Relaxed structures from a DFT study of these cases:
- Sb in place of one Si atom in the top plane of the Si-terminated ZrSi2(021) surface; axes c < a < b
- Sb in place of one Si atom 0.4 Å below the Si-terminated ZrSi2(021) surface; axes c < a < b
- Sb in place of one Si atom 5.3 Å below the Si-terminated ZrSi2(021) surface; axes c < a < b
- Sb in place of one Si atom 5.6 Å below the Si-terminated ZrSi2(021) surface; axes c < a < b

They can include metastable forms, forms that only their symmetry keeps from distorting, and reference structures, such as a clean host or a free molecule. Many lattices were held, and may come from another functional. Learned potentials proposed many of the starting structures, and made any amorphous part.

A slab (1 Sb, 31 Si and 16 Zr atoms), relaxed in rev-vdW-DF2 with the first 16 atoms held:
48
Lattice="8.4584 0 0 -1.6152 7.2137 0 0 0 25.7" pbc="T T F"
Si 7.926 1.775 5.5
Si 7.119 5.381 5.5
Si 4.59 1.028 5.852
Si 3.782 4.634 5.852
Zr 1.922 0.43 6.544
Zr 1.115 4.037 6.544
Zr 6.049 3.248 6.8
Zr 5.241 6.855 6.8
Si 3.381 2.651 7.493
Si 2.574 6.258 7.493
Si 0.045 1.904 7.844
Si -0.763 5.511 7.844
Si 6.331 1.417 8.789
Si 5.524 5.024 8.789
Si 2.995 0.67 9.141
Si 2.187 4.277 9.141
Zr 0.327 0.074 9.843
Zr -0.48 3.68 9.843
Zr 4.461 2.892 10.146
Zr 3.653 6.503 10.145
Si 1.802 2.299 10.796
Si 0.993 5.908 10.797
Si 6.898 1.547 11.13
Si 6.086 5.153 11.13
Si 4.765 1.069 12.145
Si 3.942 4.674 12.134
Si 0.591 3.923 12.449
Si 1.394 0.314 12.458
Zr 6.383 3.325 13.109
Zr 5.572 6.936 13.109
Zr 2.88 2.537 13.423
Zr 2.068 6.153 13.423
Si 0.201 1.944 14.069
Si -0.608 5.549 14.07
Si 5.392 1.215 14.524
Si 4.587 4.82 14.484
Si 2.418 4.333 15.399
Si 3.213 0.722 15.469
Si 7.405 3.556 15.81
Si 6.616 7.167 15.794
Zr 4.735 2.998 16.46
Zr 3.952 6.536 16.455
Zr 1.252 2.203 16.612
Zr 0.459 5.757 16.616
Si 7.143 1.597 17.318
Si 6.33 5.204 17.31
Si 2.616 4.38 17.734
Sb 3.473 0.783 18.133

A slab (1 Sb, 31 Si and 16 Zr atoms), relaxed in rev-vdW-DF2 with the first 16 atoms held:
48
Lattice="8.4584 0 0 -1.6152 7.2137 0 0 0 25.7" pbc="T T F"
Si 7.926 1.775 5.5
Si 7.119 5.381 5.5
Si 4.59 1.028 5.852
Si 3.782 4.634 5.852
Zr 1.922 0.43 6.544
Zr 1.115 4.037 6.544
Zr 6.049 3.248 6.8
Zr 5.241 6.855 6.8
Si 3.381 2.651 7.493
Si 2.574 6.258 7.493
Si 0.045 1.904 7.844
Si -0.763 5.511 7.844
Si 6.331 1.417 8.789
Si 5.524 5.024 8.789
Si 2.995 0.67 9.141
Si 2.187 4.277 9.141
Zr 0.324 0.073 9.845
Zr -0.483 3.679 9.845
Zr 4.46 2.894 10.143
Zr 3.654 6.501 10.141
Si 1.797 2.298 10.795
Si 0.991 5.906 10.79
Si 6.899 1.547 11.133
Si 6.089 5.152 11.134
Si 4.765 1.069 12.135
Si 3.951 4.672 12.125
Si 1.392 0.313 12.454
Si 0.586 3.918 12.454
Zr 6.384 3.32 13.121
Zr 5.573 6.935 13.121
Zr 2.87 2.535 13.407
Zr 2.067 6.148 13.398
Si 0.199 1.938 14.1
Si -0.604 5.551 14.079
Si 5.371 1.207 14.498
Si 4.557 4.809 14.485
Si 3.209 0.712 15.397
Si 2.374 4.326 15.385
Si 7.416 3.581 15.789
Si 6.621 7.141 15.788
Zr 4.684 2.976 16.45
Zr 3.887 6.523 16.447
Zr 1.309 2.184 16.631
Zr 0.461 5.785 16.651
Si 6.316 5.197 17.325
Si 3.431 0.77 17.732
Sb 7.082 1.584 17.728
Si 2.617 4.374 17.719

A slab (1 Sb, 31 Si and 16 Zr atoms), relaxed in rev-vdW-DF2 with the first 16 atoms held:
48
Lattice="8.4584 0 0 -1.6152 7.2137 0 0 0 25.7" pbc="T T F"
Si 7.926 1.775 5.5
Si 7.119 5.381 5.5
Si 4.59 1.028 5.852
Si 3.782 4.634 5.852
Zr 1.922 0.43 6.544
Zr 1.115 4.037 6.544
Zr 6.049 3.248 6.8
Zr 5.241 6.855 6.8
Si 3.381 2.651 7.493
Si 2.574 6.258 7.493
Si 0.045 1.904 7.844
Si -0.763 5.511 7.844
Si 6.331 1.417 8.789
Si 5.524 5.024 8.789
Si 2.995 0.67 9.141
Si 2.187 4.277 9.141
Zr 0.314 0.072 9.817
Zr -0.494 3.676 9.861
Zr 4.462 2.894 10.164
Zr 3.651 6.501 10.163
Si 1.814 2.384 10.743
Si 1.041 5.833 10.744
Si 6.872 1.535 11.15
Si 6.071 5.154 11.148
Si 4.756 1.068 12.188
Si 3.961 4.676 12.178
Sb 1.379 0.31 12.507
Si 0.576 3.919 12.497
Zr 6.364 3.321 13.151
Zr 5.515 6.919 13.181
Zr 2.876 2.584 13.47
Zr 2.087 6.109 13.472
Si 0.116 2.035 14.235
Si -0.643 5.426 14.234
Si 5.377 1.22 14.569
Si 4.583 4.806 14.576
Si 3.201 0.72 15.463
Si 2.399 4.324 15.48
Si 6.581 7.158 15.882
Si 7.364 3.544 15.967
Zr 4.681 2.946 16.539
Zr 3.878 6.556 16.525
Zr 1.261 2.172 16.719
Zr 0.45 5.785 16.717
Si 7.109 1.554 17.43
Si 6.286 5.222 17.432
Si 3.413 0.764 17.804
Si 2.602 4.376 17.812

A slab (1 Sb, 31 Si and 16 Zr atoms), relaxed in rev-vdW-DF2 with the first 16 atoms held:
48
Lattice="8.4584 0 0 -1.6152 7.2137 0 0 0 25.7" pbc="T T F"
Si 7.926 1.775 5.5
Si 7.119 5.381 5.5
Si 4.59 1.028 5.852
Si 3.782 4.634 5.852
Zr 1.922 0.43 6.544
Zr 1.115 4.037 6.544
Zr 6.049 3.248 6.8
Zr 5.241 6.855 6.8
Si 3.381 2.651 7.493
Si 2.574 6.258 7.493
Si 0.045 1.904 7.844
Si -0.763 5.511 7.844
Si 6.331 1.417 8.789
Si 5.524 5.024 8.789
Si 2.995 0.67 9.141
Si 2.187 4.277 9.141
Zr -0.485 3.693 9.845
Zr 0.339 0.062 9.852
Zr 4.45 2.928 10.111
Zr 3.661 6.465 10.112
Si 1.785 2.309 10.814
Si 0.985 5.891 10.814
Si 6.07 5.149 11.15
Si 7.04 1.576 11.16
Sb 4.682 1.049 12.205
Si 3.926 4.67 12.163
Si 1.362 0.301 12.497
Si 0.54 3.916 12.487
Zr 6.368 3.335 13.161
Zr 5.573 6.918 13.159
Zr 2.768 2.593 13.495
Zr 1.992 6.055 13.5
Si 0.177 1.934 14.133
Si -0.648 5.537 14.14
Si 4.537 4.808 14.557
Si 5.727 1.286 14.836
Si 3.327 0.748 15.44
Si 2.382 4.321 15.511
Si 7.406 3.566 15.887
Si 6.602 7.148 15.884
Zr 4.681 2.979 16.573
Zr 3.885 6.524 16.57
Zr 1.264 2.154 16.674
Zr 0.459 5.805 16.691
Si 7.105 1.582 17.397
Si 6.322 5.193 17.409
Si 3.387 0.766 17.797
Si 2.568 4.361 17.841
